Relaxed surfaces of MnAs2O6 (P-31m)

Miller indices refer to the conventional cell with roughly a = 4.8 Å, c = 4.7 Å. A slab's termination, or an adsorbate's site, needn't be the most stable one. Unless it was free, the lattice is the bulk crystal's, which may come from another functional.

A (10-12) slab with O added as an adsorbate (32 As, 16 Mn and 97 O atoms, net moment 1.8 μB), relaxed in r2SCAN with the first 80 atoms held:
145
Lattice="9.5593 0 0 0 19.2366 0 0 0 22.1831" pbc="T T F"
O 3.982 2.85 5.834
O 3.982 7.659 5.834
O 3.982 12.468 5.834
O 3.982 17.277 5.834
O 1.022 2.036 6.028
O 1.023 6.845 6.027
O 1.022 11.654 6.028
O 1.023 16.463 6.027
O 5.665 0.875 6.493
O 5.665 5.684 6.493
O 5.665 10.493 6.493
O 5.665 15.302 6.493
As 2.406 2.736 6.649
As 2.406 7.545 6.648
As 2.406 12.354 6.649
As 2.406 17.164 6.648
Mn 8.741 2.38 6.924
O 6.65 3.261 6.95
Mn 8.74 7.189 6.924
O 6.65 8.07 6.949
Mn 8.741 11.999 6.924
O 6.65 12.879 6.95
Mn 8.74 16.807 6.924
O 6.65 17.688 6.949
As 5.019 2.34 7.291
O 2.009 4.213 7.257
As 5.019 7.15 7.29
O 2.009 9.022 7.256
As 5.019 11.959 7.291
O 2.009 13.831 7.257
As 5.019 16.768 7.29
O 2.009 18.64 7.256
O 8.056 0.588 7.772
O 8.056 5.397 7.771
O 8.056 10.206 7.772
O 8.056 15.015 7.771
O 3.288 1.777 7.86
As 6.27 4.778 7.93
O 3.288 6.586 7.86
As 6.27 9.587 7.93
O 3.288 11.395 7.86
As 6.27 14.396 7.93
O 3.288 16.205 7.86
As 6.27 19.205 7.93
O 4.734 3.874 8.282
O 4.734 8.684 8.281
O 4.734 13.493 8.282
O 4.734 18.302 8.281
O 9.335 3.276 8.705
O 9.335 8.086 8.705
O 9.335 12.894 8.705
O 9.335 17.704 8.705
O 5.675 1.487 8.801
O 5.676 6.297 8.8
O 5.675 11.106 8.801
O 5.676 15.915 8.8
Mn 2.787 0.02 9.022
Mn 2.787 4.83 9.022
Mn 2.787 9.639 9.022
Mn 2.787 14.449 9.022
O 0.7 0.908 9.279
O 0.7 5.717 9.278
O 0.7 10.526 9.279
O 0.7 15.335 9.278
As 8.663 0.007 9.429
As 8.663 4.816 9.429
As 8.663 9.625 9.429
As 8.663 14.434 9.429
O 6.981 4.154 9.514
O 6.981 8.963 9.514
O 6.981 13.772 9.514
O 6.981 18.581 9.514
O 1.961 3.06 10.169
O 1.961 7.869 10.169
O 1.961 12.678 10.169
O 1.961 17.488 10.169
As 0.279 2.398 10.254
As 0.279 7.207 10.254
As 0.279 12.016 10.254
As 0.279 16.825 10.254
O 8.242 1.501 10.403
O 8.229 6.309 10.391
O 8.225 11.115 10.371
O 8.236 15.937 10.39
Mn 6.148 7.212 10.633
Mn 6.161 2.367 10.659
Mn 6.152 12.027 10.653
Mn 6.159 16.784 10.668
O 3.271 0.915 10.877
O 3.217 5.71 10.887
O 3.254 10.519 10.863
O 3.267 15.335 10.871
O 9.178 3.946 10.981
O 9.156 8.718 10.998
O 9.142 13.569 10.966
O 9.166 18.368 10.978
O 4.208 3.343 11.398
O 4.27 8.124 11.354
O 4.178 12.935 11.411
O 4.209 17.763 11.391
As 2.672 2.422 11.748
As 2.72 7.26 11.746
As 2.673 16.847 11.746
O 5.657 0.626 11.823
O 5.646 5.472 11.813
O 5.639 10.253 11.825
As 2.596 12.042 11.768
O 5.658 15.024 11.807
O 0.887 1.813 11.911
O 0.871 11.485 11.892
O 0.887 16.236 11.908
O 0.791 6.693 11.959
As 3.923 0.049 12.39
O 6.948 3.019 12.41
As 3.914 4.86 12.395
O 7.045 7.89 12.448
As 3.843 9.676 12.362
O 6.909 12.583 12.44
As 3.914 14.463 12.39
O 6.93 17.419 12.421
O 2.293 3.94 12.741
O 2.378 8.708 12.728
O 2.298 18.374 12.729
Mn 0.211 0.008 12.762
Mn 0.241 4.812 12.787
O 2.29 13.583 12.752
Mn 0.215 14.396 12.763
As 6.54 4.498 13.002
Mn 8.924 8.285 12.998
As 6.532 14.076 13.032
As 6.537 18.897 13.03
As 6.429 9.365 13.082
O 3.281 1.524 13.184
O 3.284 6.322 13.182
O 3.272 11.137 13.177
O 3.293 15.953 13.176
O 7.922 0.362 13.645
O 7.922 5.239 13.587
O 7.921 14.774 13.637
O 4.976 4.362 13.832
O 4.902 9.119 13.838
O 7.875 9.855 13.752
O 4.96 13.979 13.85
O 4.961 18.782 13.844
O 9.536 7.834 14.395

A (10-12) slab with O added as an adsorbate (32 As, 16 Mn and 97 O atoms, net moment 1.6 μB), relaxed in r2SCAN with the first 80 atoms held:
145
Lattice="9.5593 0 0 0 19.2366 0 0 0 22.1831" pbc="T T F"
O 3.982 2.85 5.834
O 3.982 7.659 5.834
O 3.982 12.468 5.834
O 3.982 17.277 5.834
O 1.022 2.036 6.028
O 1.023 6.845 6.027
O 1.022 11.654 6.028
O 1.023 16.463 6.027
O 5.665 0.875 6.493
O 5.665 5.684 6.493
O 5.665 10.493 6.493
O 5.665 15.302 6.493
As 2.406 2.736 6.649
As 2.406 7.545 6.648
As 2.406 12.354 6.649
As 2.406 17.164 6.648
Mn 8.741 2.38 6.924
O 6.65 3.261 6.95
Mn 8.74 7.189 6.924
O 6.65 8.07 6.949
Mn 8.741 11.999 6.924
O 6.65 12.879 6.95
Mn 8.74 16.807 6.924
O 6.65 17.688 6.949
As 5.019 2.34 7.291
O 2.009 4.213 7.257
As 5.019 7.15 7.29
O 2.009 9.022 7.256
As 5.019 11.959 7.291
O 2.009 13.831 7.257
As 5.019 16.768 7.29
O 2.009 18.64 7.256
O 8.056 0.588 7.772
O 8.056 5.397 7.771
O 8.056 10.206 7.772
O 8.056 15.015 7.771
O 3.288 1.777 7.86
As 6.27 4.778 7.93
O 3.288 6.586 7.86
As 6.27 9.587 7.93
O 3.288 11.395 7.86
As 6.27 14.396 7.93
O 3.288 16.205 7.86
As 6.27 19.205 7.93
O 4.734 3.874 8.282
O 4.734 8.684 8.281
O 4.734 13.493 8.282
O 4.734 18.302 8.281
O 9.335 3.276 8.705
O 9.335 8.086 8.705
O 9.335 12.894 8.705
O 9.335 17.704 8.705
O 5.675 1.487 8.801
O 5.676 6.297 8.8
O 5.675 11.106 8.801
O 5.676 15.915 8.8
Mn 2.787 0.02 9.022
Mn 2.787 4.83 9.022
Mn 2.787 9.639 9.022
Mn 2.787 14.449 9.022
O 0.7 0.908 9.279
O 0.7 5.717 9.278
O 0.7 10.526 9.279
O 0.7 15.335 9.278
As 8.663 0.007 9.429
As 8.663 4.816 9.429
As 8.663 9.625 9.429
As 8.663 14.434 9.429
O 6.981 4.154 9.514
O 6.981 8.963 9.514
O 6.981 13.772 9.514
O 6.981 18.581 9.514
O 1.961 3.06 10.169
O 1.961 7.869 10.169
O 1.961 12.678 10.169
O 1.961 17.488 10.169
As 0.279 2.398 10.254
As 0.279 7.207 10.254
As 0.279 12.016 10.254
As 0.279 16.825 10.254
O 8.232 1.51 10.382
O 8.239 6.308 10.399
O 8.24 11.114 10.402
O 8.238 15.925 10.398
Mn 6.159 2.378 10.648
Mn 6.15 16.789 10.643
Mn 6.156 7.19 10.661
Mn 6.155 11.995 10.662
O 3.259 0.909 10.842
O 3.264 5.723 10.872
O 3.263 10.526 10.879
O 3.277 15.321 10.86
O 9.17 3.939 10.979
O 9.166 8.746 10.978
O 9.166 13.555 10.978
O 9.188 18.392 10.999
O 4.231 17.74 11.339
O 4.211 3.34 11.37
O 4.208 8.141 11.398
O 4.215 12.939 11.392
O 5.64 0.61 11.738
As 2.681 2.421 11.739
As 2.674 12.046 11.75
As 2.688 16.851 11.726
O 5.653 5.44 11.81
As 2.67 7.236 11.75
O 5.653 10.24 11.817
O 5.665 15.036 11.801
O 0.886 1.793 11.888
O 0.886 6.618 11.909
O 0.887 11.431 11.909
O 0.903 16.222 11.893
As 3.912 0.039 12.346
O 6.922 3 12.387
As 3.921 4.86 12.379
O 6.933 7.807 12.417
As 3.921 9.673 12.39
O 6.939 12.606 12.416
As 3.932 14.478 12.379
O 6.935 17.399 12.372
O 2.303 3.938 12.722
O 2.294 8.754 12.733
O 2.305 13.562 12.728
O 2.337 18.357 12.681
Mn 0.218 4.807 12.772
Mn 0.204 9.64 12.762
Mn 0.211 14.461 12.762
Mn 0.183 0.139 12.921
As 6.519 18.889 12.938
As 6.534 4.473 13.015
As 6.535 9.283 13.029
As 6.544 14.086 13.023
O 3.323 1.522 13.145
O 3.276 6.326 13.181
O 3.277 11.139 13.185
O 3.3 15.947 13.163
O 7.869 0.415 13.533
O 7.921 5.16 13.637
O 7.924 14.785 13.645
O 7.919 9.98 13.651
O 4.962 4.35 13.829
O 4.961 9.166 13.844
O 4.97 13.971 13.833
O 4.972 18.77 13.779
O 0.747 0.571 14.36

A (10-12) slab with O added as an adsorbate (32 As, 16 Mn and 97 O atoms, net moment 2 μB), relaxed in r2SCAN with the first 80 atoms held:
145
Lattice="9.5593 0 0 0 19.2366 0 0 0 22.1831" pbc="T T F"
O 3.982 2.85 5.834
O 3.982 7.659 5.834
O 3.982 12.468 5.834
O 3.982 17.277 5.834
O 1.022 2.036 6.028
O 1.023 6.845 6.027
O 1.022 11.654 6.028
O 1.023 16.463 6.027
O 5.665 0.875 6.493
O 5.665 5.684 6.493
O 5.665 10.493 6.493
O 5.665 15.302 6.493
As 2.406 2.736 6.649
As 2.406 7.545 6.648
As 2.406 12.354 6.649
As 2.406 17.164 6.648
Mn 8.741 2.38 6.924
O 6.65 3.261 6.95
Mn 8.74 7.189 6.924
O 6.65 8.07 6.949
Mn 8.741 11.999 6.924
O 6.65 12.879 6.95
Mn 8.74 16.807 6.924
O 6.65 17.688 6.949
As 5.019 2.34 7.291
O 2.009 4.213 7.257
As 5.019 7.15 7.29
O 2.009 9.022 7.256
As 5.019 11.959 7.291
O 2.009 13.831 7.257
As 5.019 16.768 7.29
O 2.009 18.64 7.256
O 8.056 0.588 7.772
O 8.056 5.397 7.771
O 8.056 10.206 7.772
O 8.056 15.015 7.771
O 3.288 1.777 7.86
As 6.27 4.778 7.93
O 3.288 6.586 7.86
As 6.27 9.587 7.93
O 3.288 11.395 7.86
As 6.27 14.396 7.93
O 3.288 16.205 7.86
As 6.27 19.205 7.93
O 4.734 3.874 8.282
O 4.734 8.684 8.281
O 4.734 13.493 8.282
O 4.734 18.302 8.281
O 9.335 3.276 8.705
O 9.335 8.086 8.705
O 9.335 12.894 8.705
O 9.335 17.704 8.705
O 5.675 1.487 8.801
O 5.676 6.297 8.8
O 5.675 11.106 8.801
O 5.676 15.915 8.8
Mn 2.787 0.02 9.022
Mn 2.787 4.83 9.022
Mn 2.787 9.639 9.022
Mn 2.787 14.449 9.022
O 0.7 0.908 9.279
O 0.7 5.717 9.278
O 0.7 10.526 9.279
O 0.7 15.335 9.278
As 8.663 0.007 9.429
As 8.663 4.816 9.429
As 8.663 9.625 9.429
As 8.663 14.434 9.429
O 6.981 4.154 9.514
O 6.981 8.963 9.514
O 6.981 13.772 9.514
O 6.981 18.581 9.514
O 1.961 3.06 10.169
O 1.961 7.869 10.169
O 1.961 12.678 10.169
O 1.961 17.488 10.169
As 0.279 2.398 10.254
As 0.279 7.207 10.254
As 0.279 12.016 10.254
As 0.279 16.825 10.254
O 8.239 1.491 10.398
O 8.244 6.305 10.407
O 8.243 11.116 10.406
O 8.241 15.946 10.417
Mn 6.147 2.313 10.702
Mn 6.155 7.185 10.664
Mn 6.161 11.998 10.658
Mn 6.223 16.918 10.805
O 3.262 0.918 10.861
O 3.271 5.725 10.881
O 3.269 10.535 10.88
O 3.294 15.31 10.855
O 9.178 3.933 10.981
O 9.167 8.748 10.978
O 9.17 13.563 10.978
O 9.206 18.382 11.005
O 4.205 17.762 11.34
O 4.216 3.334 11.404
O 4.208 8.147 11.4
O 4.227 12.952 11.399
As 2.683 2.449 11.748
As 2.678 12.05 11.749
As 2.708 16.81 11.69
O 5.655 5.439 11.831
As 2.671 7.242 11.752
O 5.656 10.248 11.823
O 5.682 15.097 11.845
O 0.881 1.789 11.889
O 0.888 6.623 11.912
O 0.889 11.44 11.914
O 0.911 16.216 11.885
O 5.582 0.661 12.007
As 3.904 0.062 12.368
O 6.965 3.011 12.401
As 3.932 4.877 12.394
O 6.937 7.813 12.421
As 3.925 9.678 12.393
O 6.945 12.631 12.418
As 3.947 14.474 12.395
O 6.997 17.664 12.599
O 2.265 18.342 12.645
Mn 0.554 19.198 12.611
O 2.292 3.955 12.72
O 2.295 8.762 12.732
O 2.313 13.57 12.731
Mn 0.189 4.828 12.777
Mn 0.204 9.643 12.762
Mn 0.218 14.449 12.768
As 6.54 4.466 13.037
As 6.538 9.287 13.033
As 6.558 14.104 13.036
O 3.188 1.502 13.17
O 3.279 6.339 13.19
O 3.282 11.148 13.187
O 3.293 15.953 13.156
As 6.336 18.959 13.406
O 7.913 5.184 13.659
O 7.921 9.99 13.651
O 7.939 14.805 13.654
O 4.959 4.345 13.842
O 4.962 9.17 13.847
O 4.976 13.974 13.845
O 4.641 18.614 13.839
O 9.46 0.364 13.992
O 7.112 0.576 14.531

A (10-12) slab with O added as an adsorbate (32 As, 16 Mn and 97 O atoms, net moment 2.2 μB), relaxed in r2SCAN with the first 80 atoms held:
145
Lattice="9.5593 0 0 0 19.2366 0 0 0 22.1831" pbc="T T F"
O 3.982 2.85 5.834
O 3.982 7.659 5.834
O 3.982 12.468 5.834
O 3.982 17.277 5.834
O 1.022 2.036 6.028
O 1.023 6.845 6.027
O 1.022 11.654 6.028
O 1.023 16.463 6.027
O 5.665 0.875 6.493
O 5.665 5.684 6.493
O 5.665 10.493 6.493
O 5.665 15.302 6.493
As 2.406 2.736 6.649
As 2.406 7.545 6.648
As 2.406 12.354 6.649
As 2.406 17.164 6.648
Mn 8.741 2.38 6.924
O 6.65 3.261 6.95
Mn 8.74 7.189 6.924
O 6.65 8.07 6.949
Mn 8.741 11.999 6.924
O 6.65 12.879 6.95
Mn 8.74 16.807 6.924
O 6.65 17.688 6.949
As 5.019 2.34 7.291
O 2.009 4.213 7.257
As 5.019 7.15 7.29
O 2.009 9.022 7.256
As 5.019 11.959 7.291
O 2.009 13.831 7.257
As 5.019 16.768 7.29
O 2.009 18.64 7.256
O 8.056 0.588 7.772
O 8.056 5.397 7.771
O 8.056 10.206 7.772
O 8.056 15.015 7.771
O 3.288 1.777 7.86
As 6.27 4.778 7.93
O 3.288 6.586 7.86
As 6.27 9.587 7.93
O 3.288 11.395 7.86
As 6.27 14.396 7.93
O 3.288 16.205 7.86
As 6.27 19.205 7.93
O 4.734 3.874 8.282
O 4.734 8.684 8.281
O 4.734 13.493 8.282
O 4.734 18.302 8.281
O 9.335 3.276 8.705
O 9.335 8.086 8.705
O 9.335 12.894 8.705
O 9.335 17.704 8.705
O 5.675 1.487 8.801
O 5.676 6.297 8.8
O 5.675 11.106 8.801
O 5.676 15.915 8.8
Mn 2.787 0.02 9.022
Mn 2.787 4.83 9.022
Mn 2.787 9.639 9.022
Mn 2.787 14.449 9.022
O 0.7 0.908 9.279
O 0.7 5.717 9.278
O 0.7 10.526 9.279
O 0.7 15.335 9.278
As 8.663 0.007 9.429
As 8.663 4.816 9.429
As 8.663 9.625 9.429
As 8.663 14.434 9.429
O 6.981 4.154 9.514
O 6.981 8.963 9.514
O 6.981 13.772 9.514
O 6.981 18.581 9.514
O 1.961 3.06 10.169
O 1.961 7.869 10.169
O 1.961 12.678 10.169
O 1.961 17.488 10.169
As 0.279 2.398 10.254
As 0.279 7.207 10.254
As 0.279 12.016 10.254
As 0.279 16.825 10.254
O 8.241 1.495 10.404
O 8.223 6.289 10.4
O 8.232 11.137 10.377
O 8.241 15.928 10.399
Mn 6.162 2.379 10.652
Mn 6.2 7.24 10.68
Mn 6.188 11.95 10.676
Mn 6.161 16.798 10.661
O 3.281 5.691 10.836
O 3.313 10.539 10.819
O 3.271 0.911 10.873
O 9.154 8.73 10.935
O 3.283 15.334 10.87
O 9.173 3.935 10.978
O 9.174 13.559 10.981
O 9.167 18.364 10.979
O 4.247 8.102 11.249
O 4.23 3.327 11.379
O 4.232 12.931 11.404
O 4.214 17.761 11.389
As 2.681 2.431 11.744
As 2.691 7.228 11.691
As 2.684 12.041 11.715
As 2.678 16.85 11.746
O 5.661 0.629 11.814
O 5.687 5.475 11.752
O 5.649 10.271 11.845
O 5.674 15.035 11.808
O 0.896 1.812 11.909
O 0.935 6.584 11.872
O 0.938 11.428 11.902
O 0.897 16.23 11.908
O 6.858 7.897 12.27
As 4.002 9.632 12.294
As 3.927 0.055 12.384
O 6.947 3.029 12.386
As 3.935 4.871 12.35
O 6.95 12.594 12.427
As 3.936 14.475 12.388
O 6.934 17.424 12.416
O 2.324 3.951 12.722
O 2.42 8.76 12.669
O 2.327 13.565 12.721
O 2.304 18.372 12.729
Mn 0.214 0.022 12.759
Mn 0.222 4.87 12.753
Mn 0.247 14.403 12.78
As 6.563 4.519 12.975
As 6.556 14.082 13.022
As 6.541 18.903 13.023
O 3.317 6.345 13.13
O 3.2 11.06 13.143
O 3.288 1.525 13.179
As 6.561 9.331 13.182
O 3.299 15.95 13.178
O 7.925 0.366 13.642
O 7.93 5.217 13.619
Mn 1.093 10.097 13.597
O 7.941 14.779 13.635
O 0.023 8.953 13.717
O 4.857 9.04 13.735
O 4.994 4.397 13.788
O 4.982 13.97 13.839
O 4.967 18.786 13.838
O 1 11.257 14.658

A (10-12) slab with OH added as an adsorbate (32 As, 1 H, 16 Mn and 97 O atoms, net moment 0.5 μB), relaxed in r2SCAN with the first 80 atoms held:
146
Lattice="9.5593 0 0 0 19.2366 0 0 0 22.1831" pbc="T T F"
O 3.982 2.85 5.834
O 3.982 7.659 5.834
O 3.982 12.468 5.834
O 3.982 17.277 5.834
O 1.022 2.036 6.028
O 1.023 6.845 6.027
O 1.022 11.654 6.028
O 1.023 16.463 6.027
O 5.665 0.875 6.493
O 5.665 5.684 6.493
O 5.665 10.493 6.493
O 5.665 15.302 6.493
As 2.406 2.736 6.649
As 2.406 7.545 6.648
As 2.406 12.354 6.649
As 2.406 17.164 6.648
Mn 8.741 2.38 6.924
O 6.65 3.261 6.95
Mn 8.74 7.189 6.924
O 6.65 8.07 6.949
Mn 8.741 11.999 6.924
O 6.65 12.879 6.95
Mn 8.74 16.807 6.924
O 6.65 17.688 6.949
As 5.019 2.34 7.291
O 2.009 4.213 7.257
As 5.019 7.15 7.29
O 2.009 9.022 7.256
As 5.019 11.959 7.291
O 2.009 13.831 7.257
As 5.019 16.768 7.29
O 2.009 18.64 7.256
O 8.056 0.588 7.772
O 8.056 5.397 7.771
O 8.056 10.206 7.772
O 8.056 15.015 7.771
O 3.288 1.777 7.86
As 6.27 4.778 7.93
O 3.288 6.586 7.86
As 6.27 9.587 7.93
O 3.288 11.395 7.86
As 6.27 14.396 7.93
O 3.288 16.205 7.86
As 6.27 19.205 7.93
O 4.734 3.874 8.282
O 4.734 8.684 8.281
O 4.734 13.493 8.282
O 4.734 18.302 8.281
O 9.335 3.276 8.705
O 9.335 8.086 8.705
O 9.335 12.894 8.705
O 9.335 17.704 8.705
O 5.675 1.487 8.801
O 5.676 6.297 8.8
O 5.675 11.106 8.801
O 5.676 15.915 8.8
Mn 2.787 0.02 9.022
Mn 2.787 4.83 9.022
Mn 2.787 9.639 9.022
Mn 2.787 14.449 9.022
O 0.7 0.908 9.279
O 0.7 5.717 9.278
O 0.7 10.526 9.279
O 0.7 15.335 9.278
As 8.663 0.007 9.429
As 8.663 4.816 9.429
As 8.663 9.625 9.429
As 8.663 14.434 9.429
O 6.981 4.154 9.514
O 6.981 8.963 9.514
O 6.981 13.772 9.514
O 6.981 18.581 9.514
O 1.961 3.06 10.169
O 1.961 7.869 10.169
O 1.961 12.678 10.169
O 1.961 17.488 10.169
As 0.279 2.398 10.254
As 0.279 7.207 10.254
As 0.279 12.016 10.254
As 0.279 16.825 10.254
O 8.237 1.5 10.39
O 8.239 6.313 10.39
O 8.24 11.115 10.402
O 8.239 15.939 10.408
Mn 6.167 7.198 10.646
Mn 6.133 2.238 10.706
Mn 6.159 11.998 10.659
Mn 6.194 16.903 10.787
O 3.274 0.904 10.851
O 3.282 5.729 10.852
O 3.262 10.526 10.879
O 3.279 15.303 10.855
O 9.202 3.958 11.017
O 9.167 8.744 10.981
O 9.169 13.559 10.978
O 9.186 18.373 10.996
O 4.211 17.744 11.317
O 4.221 3.318 11.371
O 4.207 8.142 11.394
O 4.222 12.94 11.398
As 2.688 2.416 11.727
O 5.662 5.412 11.742
As 2.669 7.236 11.742
As 2.711 16.823 11.698
O 5.651 10.244 11.82
As 2.672 12.044 11.75
O 5.674 15.073 11.818
O 0.892 1.79 11.882
O 0.899 6.593 11.884
O 0.886 11.43 11.91
O 0.905 16.222 11.887
O 5.602 0.647 11.979
As 3.945 4.862 12.336
As 3.952 0.045 12.384
O 6.953 2.948 12.385
O 6.919 7.804 12.411
As 3.921 9.67 12.39
O 6.944 12.625 12.409
As 3.94 14.471 12.386
O 6.905 17.595 12.502
Mn 0.535 19.191 12.601
O 2.29 3.954 12.661
O 2.294 8.744 12.735
O 2.309 13.561 12.731
O 2.287 18.341 12.654
Mn 0.257 4.795 12.834
Mn 0.205 9.627 12.773
Mn 0.216 14.458 12.762
As 6.558 4.447 12.933
As 6.532 9.28 13.028
As 6.553 14.102 13.023
O 3.208 1.506 13.159
O 3.306 6.316 13.165
O 3.273 11.135 13.186
O 3.295 15.945 13.155
As 6.46 18.944 13.423
O 7.95 5.185 13.482
O 7.915 9.979 13.646
O 7.934 14.799 13.648
O 9.039 0.323 13.761
O 4.997 4.351 13.781
O 4.958 9.163 13.843
O 4.977 13.973 13.835
O 4.681 18.612 13.827
O 0.763 5.342 14.429
H 1.719 5.515 14.439

A (10-12) slab (32 As, 16 Mn and 96 O atoms, net moment 1.5 μB), relaxed in r2SCAN with the first 80 atoms held:
144
Lattice="9.5593 0 0 0 19.2366 0 0 0 22.1831" pbc="T T F"
O 3.982 2.85 5.834
O 3.982 7.659 5.834
O 3.982 12.468 5.834
O 3.982 17.277 5.834
O 1.022 2.036 6.028
O 1.023 6.845 6.027
O 1.022 11.654 6.028
O 1.023 16.463 6.027
O 5.665 0.875 6.493
O 5.665 5.684 6.493
O 5.665 10.493 6.493
O 5.665 15.302 6.493
As 2.406 2.736 6.649
As 2.406 7.545 6.648
As 2.406 12.354 6.649
As 2.406 17.164 6.648
Mn 8.741 2.38 6.924
O 6.65 3.261 6.95
Mn 8.74 7.189 6.924
O 6.65 8.07 6.949
Mn 8.741 11.999 6.924
O 6.65 12.879 6.95
Mn 8.74 16.807 6.924
O 6.65 17.688 6.949
As 5.019 2.34 7.291
O 2.009 4.213 7.257
As 5.019 7.15 7.29
O 2.009 9.022 7.256
As 5.019 11.959 7.291
O 2.009 13.831 7.257
As 5.019 16.768 7.29
O 2.009 18.64 7.256
O 8.056 0.588 7.772
O 8.056 5.397 7.771
O 8.056 10.206 7.772
O 8.056 15.015 7.771
O 3.288 1.777 7.86
As 6.27 4.778 7.93
O 3.288 6.586 7.86
As 6.27 9.587 7.93
O 3.288 11.395 7.86
As 6.27 14.396 7.93
O 3.288 16.205 7.86
As 6.27 19.205 7.93
O 4.734 3.874 8.282
O 4.734 8.684 8.281
O 4.734 13.493 8.282
O 4.734 18.302 8.281
O 9.335 3.276 8.705
O 9.335 8.086 8.705
O 9.335 12.894 8.705
O 9.335 17.704 8.705
O 5.675 1.487 8.801
O 5.676 6.297 8.8
O 5.675 11.106 8.801
O 5.676 15.915 8.8
Mn 2.787 0.02 9.022
Mn 2.787 4.83 9.022
Mn 2.787 9.639 9.022
Mn 2.787 14.449 9.022
O 0.7 0.908 9.279
O 0.7 5.717 9.278
O 0.7 10.526 9.279
O 0.7 15.335 9.278
As 8.663 0.007 9.429
As 8.663 4.816 9.429
As 8.663 9.625 9.429
As 8.663 14.434 9.429
O 6.981 4.154 9.514
O 6.981 8.963 9.514
O 6.981 13.772 9.514
O 6.981 18.581 9.514
O 1.961 3.06 10.169
O 1.961 7.869 10.169
O 1.961 12.678 10.169
O 1.961 17.488 10.169
As 0.279 2.398 10.254
As 0.279 7.207 10.254
As 0.279 12.016 10.254
As 0.279 16.825 10.254
O 8.239 1.494 10.395
O 8.244 6.307 10.405
O 8.242 11.115 10.405
O 8.239 15.939 10.409
Mn 6.148 2.281 10.719
Mn 6.159 7.184 10.66
Mn 6.161 12 10.657
Mn 6.194 16.908 10.779
O 3.269 0.913 10.855
O 3.275 5.724 10.873
O 3.267 10.531 10.878
O 3.283 15.306 10.853
O 9.171 3.935 10.98
O 9.168 8.747 10.978
O 9.17 13.559 10.978
O 9.19 18.372 10.996
O 4.213 17.75 11.31
O 4.221 3.333 11.393
O 4.211 8.146 11.396
O 4.225 12.944 11.394
As 2.69 2.43 11.741
As 2.675 7.239 11.749
As 2.677 12.048 11.748
As 2.715 16.826 11.695
O 5.663 5.433 11.817
O 5.657 10.248 11.819
O 5.679 15.079 11.815
O 0.888 1.805 11.891
O 0.891 6.621 11.91
O 0.89 11.435 11.912
O 0.909 16.222 11.887
O 5.605 0.663 11.974
As 3.955 0.054 12.377
O 6.958 2.994 12.421
As 3.93 4.867 12.386
O 6.935 7.811 12.418
As 3.925 9.676 12.39
O 6.946 12.629 12.408
As 3.944 14.475 12.383
O 6.905 17.604 12.484
Mn 0.547 19.199 12.594
O 2.301 3.954 12.716
O 2.298 8.757 12.732
O 2.314 13.565 12.729
O 2.292 18.341 12.653
Mn 0.215 4.816 12.767
Mn 0.207 9.642 12.761
Mn 0.219 14.46 12.76
As 6.548 4.472 13.023
As 6.539 9.287 13.028
As 6.557 14.107 13.019
O 3.207 1.503 13.165
O 3.286 6.335 13.183
O 3.281 11.143 13.185
O 3.3 15.949 13.152
As 6.465 18.954 13.407
O 7.927 5.177 13.644
O 7.922 9.986 13.65
O 7.937 14.802 13.647
O 9.077 0.318 13.78
O 4.971 4.352 13.836
O 4.964 9.169 13.843
O 4.981 13.979 13.832
O 4.692 18.617 13.817
